Relaxed surfaces of Th3Co3Sb4 (I-43d)

Miller indices refer to the conventional cell with roughly a = 9.6 Å. A slab's termination, or an adsorbate's site, needn't be the most stable one. Unless it was free, the lattice is the bulk crystal's, which may come from another functional.

A (110) slab (12 Co, 16 Sb and 12 Th atoms, net moment 9 μB), relaxed in r2SCAN:
40
Lattice="8.3455 0 0 -2.7818 7.8682 0 0 0 29.2482" pbc="T T F"
Sb 5.135 3.432 7.884
Sb 0.954 1.315 8.725
Co -0.828 3.264 8.906
Th 1.927 4.345 8.957
Co 3.505 1.977 9.32
Th -2.101 5.978 9.714
Sb 1.014 7.263 9.961
Th 6.336 1.53 10.415
Co 3.377 6.279 10.722
Sb 4.16 3.859 11.237
Sb -0.058 3.933 11.321
Co -0.723 6.415 11.92
Th 2.112 1.435 12.012
Sb 5.17 7.303 12.375
Th 2.147 5.94 12.802
Co -0.663 1.985 12.957
Sb 5.147 1.39 13.571
Th 6.255 4.446 13.762
Co 3.444 3.452 13.862
Sb 0.986 3.143 14.631
Sb -0.405 7.077 14.617
Co 2.053 7.386 15.386
Th 7.646 0.512 15.486
Sb 3.756 5.324 15.677
Co -2.054 5.919 16.291
Th 3.538 2.006 16.446
Sb 6.561 3.369 16.873
Th 0.721 5.37 17.236
Co 0.668 2.481 17.328
Sb 1.333 -0.001 17.927
Sb 2.769 7.793 18.012
Co 4.768 2.345 18.526
Th 4.945 5.464 18.833
Sb 2.405 3.329 19.287
Th -0.71 2.044 19.534
Co 2.114 5.911 19.928
Th 3.318 0.41 20.291
Co -2.219 7.198 20.342
Sb -0.437 5.249 20.523
Sb 3.744 7.366 21.364

A (110) slab (12 Co, 16 Sb and 12 Th atoms, net moment 9.7 μB), relaxed in r2SCAN with the first 15 atoms held:
40
Lattice="8.3455 0 0 -2.7818 7.8682 0 0 0 28.3964" pbc="T T F"
Co 3.477 1.967 12.069
Th -2.086 5.901 12.069
Sb 0.964 7.264 12.726
Th 6.259 1.475 12.921
Co 3.477 6.393 12.921
Sb -0.109 3.934 13.772
Sb 4.063 3.934 13.772
Th 2.086 1.475 14.624
Co -0.695 6.393 14.624
Sb 5.137 7.264 14.819
Co -0.695 1.967 15.476
Th 2.086 5.901 15.476
Sb 5.137 1.363 16.133
Co 3.477 3.442 16.328
Th 6.259 4.426 16.328
Sb 2.298 3.134 7.715
Co 4.796 2.736 8.105
Th 4.884 5.041 8.1
Th -0.663 2.067 8.852
Co 2.087 5.495 8.855
Sb -0.454 5.395 9.205
Th 3.477 0.57 9.615
Co -2.105 7.296 9.831
Sb 3.67 7.162 10.211
Sb 5.126 3.212 10.568
Co -0.681 3.367 11.066
Th 2.078 4.441 11.159
Sb 0.981 1.386 11.487
Sb 0.952 3.214 17.067
Sb -0.461 7.148 17.169
Th 7.715 0.589 18.015
Co 1.955 7.443 18.085
Sb 3.726 5.4 18.313
Th 3.504 2.187 18.836
Co -2.064 5.97 19.062
Co 0.583 2.235 19.524
Th 0.657 5.191 19.502
Sb 6.479 3.346 19.629
Sb 1.491 0.097 20.735
Sb 1.705 7.827 20.778

A (211) slab (18 Co, 24 Sb and 18 Th atoms, net moment 17 μB), relaxed in r2SCAN with the first 20 atoms held:
60
Lattice="8.3455 0 0 0 13.6282 0 0 0 26.5511" pbc="T T F"
Sb 7.918 1.046 11.744
Sb 3.746 5.768 11.744
Th 4.868 2.555 11.856
Th 0.695 4.259 11.856
Co 2.086 1.704 12.348
Co 6.259 5.111 12.348
Th 2.086 8.518 12.348
Th 6.259 11.925 12.348
Co 7.65 9.369 12.84
Co 3.477 11.073 12.84
Sb 3.746 0 13.556
Sb 7.918 6.814 13.556
Sb 5.137 9.175 13.711
Sb 0.964 11.267 13.711
Co 6.259 0.852 13.824
Co 2.086 5.962 13.824
Sb 2.672 3.407 14.315
Sb 6.845 3.407 14.315
Th 0.695 0.852 14.807
Th 4.868 5.962 14.807
Sb 5.009 7.965 7.658
Sb 0.836 12.477 7.658
Th 2.077 9.494 8.15
Th 6.25 10.949 8.15
Co 7.437 8.461 8.632
Co 3.264 11.982 8.632
Th 7.815 1.63 8.702
Th 3.642 5.184 8.702
Sb 5.149 0.029 9.32
Co 4.935 2.531 9.284
Co 0.762 4.283 9.284
Sb 0.977 6.785 9.32
Sb 2.397 2.366 9.701
Sb 6.57 4.448 9.701
Co 3.383 7.678 9.841
Co 7.556 12.764 9.841
Sb 4.119 10.2 10.46
Sb 8.292 10.243 10.46
Th 6.272 7.679 10.811
Th 2.099 12.764 10.811
Sb 2.344 7.861 15.543
Sb 6.516 12.582 15.543
Th 7.634 9.386 15.843
Th 3.462 11.057 15.843
Th 4.793 1.729 16.172
Th 0.621 5.085 16.172
Co 4.785 8.441 16.454
Co 0.612 12.002 16.454
Co 2.016 2.555 16.956
Co 6.188 4.259 16.956
Co 0.636 7.868 17.478
Co 4.809 12.575 17.478
Sb 2.387 0.032 17.622
Sb 6.56 6.782 17.622
Sb 7.81 2.349 17.739
Sb 3.637 4.465 17.739
Th 3.529 7.675 18.427
Sb 1.239 10.21 18.397
Sb 5.411 10.232 18.397
Th 7.702 12.768 18.427

A (321) slab (24 Co, 32 Sb and 24 Th atoms, net moment 20.8 μB), relaxed in r2SCAN with the first 34 atoms held:
80
Lattice="8.3455 0 0 -2.7818 20.8174 0 0 0 25.4987" pbc="T T F"
Co 4.868 14.312 11.029
Th 3.477 16.914 11.029
Sb 5.137 19.729 10.956
Sb 5.137 11.667 11.25
Th 4.868 0.372 11.351
Th 6.259 5.576 11.351
Sb -0.109 8.178 11.351
Sb 4.063 8.178 11.351
Co -0.695 10.78 11.351
Co 0.695 15.985 11.351
Th 0.695 2.045 11.673
Co -0.695 20.26 11.673
Sb 3.746 3.548 11.848
Sb 2.355 13.956 11.848
Sb -1.818 16.011 12.244
Co 6.259 2.788 12.317
Th 2.086 10.595 12.317
Sb 0.964 18.359 12.538
Th 2.086 6.134 12.961
Co 3.477 19.145 12.961
Sb -0.427 12.294 13.531
Co -0.695 6.877 13.605
Th 6.259 9.479 13.605
Sb -0.427 4.233 13.825
Sb 2.672 0.743 13.927
Sb 6.845 0.743 13.927
Co 2.086 3.346 13.927
Co 3.477 8.55 13.927
Th 4.868 13.754 13.927
Th -2.086 18.959 13.927
Co 2.086 12.825 14.249
Th 0.695 15.427 14.249
Sb 5.137 6.521 14.424
Sb 3.746 16.93 14.424
Th 7.686 0.022 8.191
Sb 4.985 6.456 8.241
Co 0.97 13.236 8.184
Sb 2.288 19.074 8.412
Co 4.935 0.791 8.639
Sb 5.469 15.607 8.721
Th 3.563 3.568 8.751
Sb 1.169 15.674 8.758
Co 4.68 18.133 8.911
Th 2.061 7.882 8.973
Th 3.306 13.213 8.975
Sb 0.89 10.874 9.105
Sb 2.363 0.545 9.185
Co 0.707 2.49 9.203
Co 7.381 6.773 9.27
Th 6.106 9.348 9.297
Sb 6.519 2.646 9.555
Sb 0.902 4.991 9.626
Th -0.688 18.03 9.765
Co 3.401 10.222 9.939
Co 3.328 5.755 10.297
Th -0.606 13.537 10.491
Sb 0.957 8.622 14.571
Th 4.769 3.114 14.871
Sb 3.737 10.921 15.121
Co 6.166 16.197 15.109
Th 2.022 19.54 15.433
Co 6.196 11.688 15.707
Th 0.639 2.095 16.089
Sb 2.287 4.935 16.201
Co 2.037 16.536 16.307
Co -0.788 20.184 16.326
Th -0.601 6.46 16.37
Th 0.786 11.31 16.382
Sb -0.39 17.595 16.55
Co 4.84 5.323 16.627
Th 3.412 8.089 16.601
Sb 2.539 14.035 16.61
Sb -1.72 14.057 16.645
Co 6.145 1.149 16.686
Co 0.572 8.954 17.036
Sb 5.01 19.94 17.099
Sb 6.416 9.463 17.169
Th 4.955 16.652 17.24
Sb 3.638 1.074 17.337
Sb 6.579 3.654 17.579

A (310) slab (24 Co, 32 Sb and 24 Th atoms, net moment 19.8 μB), relaxed in r2SCAN with the first 32 atoms held:
80
Lattice="9.6366 0 0 -4.8183 15.2368 0 0 0 27.5155" pbc="T T F"
Th -2.409 7.999 12
Th 0 11.808 12
Sb 0.74 2.111 12.087
Sb 4.078 7.15 12.207
Sb 1.669 14.769 12.207
Th 1.205 5.333 12.381
Co 6.023 5.333 12.381
Sb 4.078 3.515 12.555
Sb -3.149 11.134 12.555
Sb 0.74 8.554 12.675
Th 7.227 2.666 12.762
Th 4.818 14.094 12.762
Co 4.818 1.143 13.524
Co 2.409 12.57 13.524
Sb -1.669 14.301 13.611
Co -1.205 9.904 13.905
Th 3.614 9.904 13.905
Sb -1.669 5.507 14.199
Co 0 3.428 14.286
Co 2.409 7.237 14.286
Th 2.409 1.905 15.047
Th 4.818 5.714 15.047
Sb 0.74 11.254 15.134
Sb 8.897 1.056 15.254
Sb 6.488 8.674 15.254
Co -3.614 14.475 15.428
Th 1.205 14.475 15.428
Sb 1.669 5.039 15.602
Sb 4.078 12.657 15.602
Sb 5.558 2.46 15.722
Th 0 7.999 15.809
Th -2.409 11.808 15.809
Sb 2.449 1.663 8.158
Th -1.281 6.774 8.161
Co 3.552 6.919 8.219
Co 4.666 0.366 8.308
Co 7.258 4.228 8.527
Sb 5.565 8.278 8.901
Sb 1.615 5.533 9.012
Sb -0.757 13.197 9.015
Th -0.236 2.885 9.112
Sb 6.364 1.957 9.282
Th 2.379 14.075 9.282
Sb -0.61 9.61 9.376
Co 1.162 11.487 9.387
Th -3.441 11.439 9.454
Sb -4.097 14.679 9.531
Th 4.873 5.104 9.8
Th 2.433 8.571 9.899
Co -0.095 7.171 10.346
Co 2.356 3.297 10.389
Co 8.361 0.703 10.676
Sb 7.981 5.142 10.814
Th 3.667 0.667 10.94
Sb 3.243 11.55 11.057
Co -2.485 13.259 11.071
Co 4.935 9.556 11.215
Co 4.857 10.282 16.625
Co 7.166 6.524 16.738
Sb 3.231 8.243 16.742
Th -1.141 3.929 16.876
Co 3.555 3.847 17.128
Sb -1.664 14.586 17.106
Co 7.215 1.303 17.382
Co -0.017 12.594 17.5
Th 2.392 11.216 17.851
Th 4.893 14.738 18.017
Sb 5.538 5.148 18.281
Co 1.09 8.411 18.355
Th 6.232 8.429 18.392
Th 2.371 5.744 18.541
Sb -0.687 10.276 18.497
Sb 1.587 2.652 18.556
Th 4.621 1.647 18.672
Sb 1.712 14.271 18.744
Sb -0.753 6.622 18.782
Sb 5.456 11.531 18.824
Co 2.25 0.334 19.272
Co -0.139 4.216 19.49
Sb 7.259 2.938 19.651
